Relaxed structures from a DFT study of a free-standing (111) film of 5 cation layers cut from cubic (fluorite, Fm-3m) CeO2; bare

They can include metastable forms, forms that only their symmetry keeps from distorting, and reference structures, such as a clean host or a free molecule. Many lattices were held, and may come from another functional. Learned potentials proposed many of the starting structures, and made any amorphous part.

A film (20 Ce and 40 O atoms), relaxed in r2SCAN+rVV10:
60
Lattice="7.6747 0 0 3.8374 6.6465 0 0 0 28" pbc="T T F"
O 0.001 0.003 6.994
O 3.838 0.003 6.994
O 1.92 3.326 6.994
O 5.757 3.326 6.994
Ce 1.92 1.111 7.754
Ce 5.757 1.111 7.754
Ce 3.838 4.434 7.754
Ce 7.675 4.434 7.754
O 3.839 2.218 8.545
O 7.676 2.218 8.545
O 5.757 5.542 8.545
O 9.594 5.542 8.545
O 1.92 1.11 10.068
O 5.757 1.11 10.068
O 3.838 4.434 10.068
O 7.676 4.434 10.068
Ce 3.839 2.218 10.865
Ce 7.676 2.218 10.865
Ce 5.757 5.541 10.865
Ce 9.595 5.541 10.865
O 0.001 0.003 11.649
O 3.839 0.003 11.648
O 1.92 3.326 11.649
O 5.757 3.326 11.649
O 3.838 2.218 13.218
O 7.676 2.218 13.218
O 5.757 5.541 13.218
O 9.594 5.541 13.218
Ce 0.001 0.002 14
Ce 3.838 0.002 14
Ce 1.92 3.325 14
Ce 5.757 3.325 14
O 1.92 1.11 14.783
O 5.757 1.11 14.783
O 3.838 4.433 14.782
O 7.676 4.433 14.783
O 0.001 0.002 16.352
O 3.838 0.002 16.352
O 1.92 3.325 16.352
O 5.757 3.325 16.352
Ce 1.92 1.109 17.135
Ce 5.757 1.109 17.135
Ce 3.838 4.432 17.135
Ce 7.676 4.432 17.135
O 3.838 2.217 17.932
O 7.676 2.216 17.932
O 5.757 5.54 17.932
O 9.594 5.54 17.932
O 1.92 1.108 19.455
O 5.757 1.108 19.455
O 3.838 4.432 19.455
O 7.676 4.431 19.455
Ce 3.839 2.215 20.246
Ce 7.676 2.215 20.246
Ce 5.757 5.539 20.246
Ce 9.594 5.538 20.246
O 0.001 0 21.006
O 3.838 0 21.006
O 1.919 3.324 21.006
O 5.757 3.323 21.006
